Relaxed surfaces of ZnPd2Li2 (I4/mmm)

Miller indices refer to the conventional cell with roughly a = 2.9 Å, c = 16.5 Å. A slab's termination, or an adsorbate's site, needn't be the most stable one. Unless it was free, the lattice is the bulk crystal's, which may come from another functional.

A (001) slab (2 Li, 2 Pd and 1 Zn atoms), relaxed in RPBE:
5
Lattice="3.0713 0 0 0 3.0713 0 0 0 20.3887" pbc="T T F"
Li 0 0 7.125
Pd 1.536 1.536 8.637
Zn 0 0 10.194
Pd 1.536 1.536 11.751
Li 0 0 13.264

A (001) slab with H added as an adsorbate (1 H, 8 Li, 8 Pd and 4 Zn atoms), relaxed in RPBE with the first 12 atoms held:
21
Lattice="6.1426 0 0 0 6.1426 0 0 0 20.3887" pbc="T T F"
Li 0 0 5.875
Li 3.071 0 5.875
Li 0 3.071 5.875
Li 3.071 3.071 5.875
Pd 1.536 1.536 7.387
Pd 4.607 1.536 7.387
Pd 1.536 4.607 7.387
Pd 4.607 4.607 7.387
Zn 0 0 8.944
Zn 3.071 0 8.944
Zn 0 3.071 8.944
Zn 3.071 3.071 8.944
Pd 4.607 1.536 10.461
Pd 1.536 4.607 10.461
Pd 4.607 4.607 10.524
Pd 1.535 1.536 10.578
Li 0.02 0.02 12.028
Li 3.051 0.021 12.028
Li 0.02 3.051 12.028
Li 3.051 3.051 12.028
H 1.534 1.536 12.327

A (001) slab with H added as an adsorbate (1 H, 8 Li, 8 Pd and 4 Zn atoms), relaxed in RPBE with the first 12 atoms held:
21
Lattice="6.1426 0 0 0 6.1426 0 0 0 20.3887" pbc="T T F"
Li 0 0 5.875
Li 3.071 0 5.875
Li 0 3.071 5.875
Li 3.071 3.071 5.875
Pd 1.536 1.536 7.387
Pd 4.607 1.536 7.387
Pd 1.536 4.607 7.387
Pd 4.607 4.607 7.387
Zn 0 0 8.944
Zn 3.071 0 8.944
Zn 0 3.071 8.944
Zn 3.071 3.071 8.944
Pd 4.607 1.556 10.484
Pd 4.607 4.586 10.484
Pd 1.536 1.532 10.57
Pd 1.536 4.611 10.57
H 1.536 0 11.548
Li 3.103 3.071 12.045
Li 6.111 3.071 12.045
Li 3.221 0 12.061
Li 5.993 0 12.061

A (001) slab with CO added as an adsorbate (1 C, 8 Li, 1 O, 8 Pd and 4 Zn atoms), relaxed in RPBE with the first 12 atoms held:
22
Lattice="6.1426 0 0 0 6.1426 0 0 0 20.3887" pbc="T T F"
Li 0 0 5.875
Li 3.071 0 5.875
Li 0 3.071 5.875
Li 3.071 3.071 5.875
Pd 1.536 1.536 7.387
Pd 4.607 1.536 7.387
Pd 1.536 4.607 7.387
Pd 4.607 4.607 7.387
Zn 0 0 8.944
Zn 3.071 0 8.944
Zn 0 3.071 8.944
Zn 3.071 3.071 8.944
Pd 4.591 4.607 10.431
Pd 1.56 1.536 10.499
Pd 4.612 1.536 10.53
Pd 1.584 4.607 10.633
Li 6.112 3.084 12.066
Li 6.112 6.13 12.066
Li 3.163 0.009 12.162
Li 3.163 3.063 12.162
C 1.504 4.607 12.655
O 2.446 4.607 13.458

A (001) slab with CO added as an adsorbate (1 C, 8 Li, 1 O, 8 Pd and 4 Zn atoms), relaxed in RPBE with the first 12 atoms held:
22
Lattice="6.1426 0 0 0 6.1426 0 0 0 20.3887" pbc="T T F"
Li 0 0 5.875
Li 3.071 0 5.875
Li 0 3.071 5.875
Li 3.071 3.071 5.875
Pd 1.536 1.536 7.387
Pd 4.607 1.536 7.387
Pd 1.536 4.607 7.387
Pd 4.607 4.607 7.387
Zn 0 0 8.944
Zn 3.071 0 8.944
Zn 0 3.071 8.944
Zn 3.071 3.071 8.944
Pd 4.607 1.536 10.451
Pd 1.536 4.607 10.451
Pd 4.607 4.607 10.482
Pd 1.536 1.536 10.812
Li 3.154 3.154 12.019
Li 6.06 3.154 12.019
Li 3.154 6.06 12.019
Li 6.06 6.06 12.019
C 1.536 1.536 12.751
O 1.536 1.536 13.948
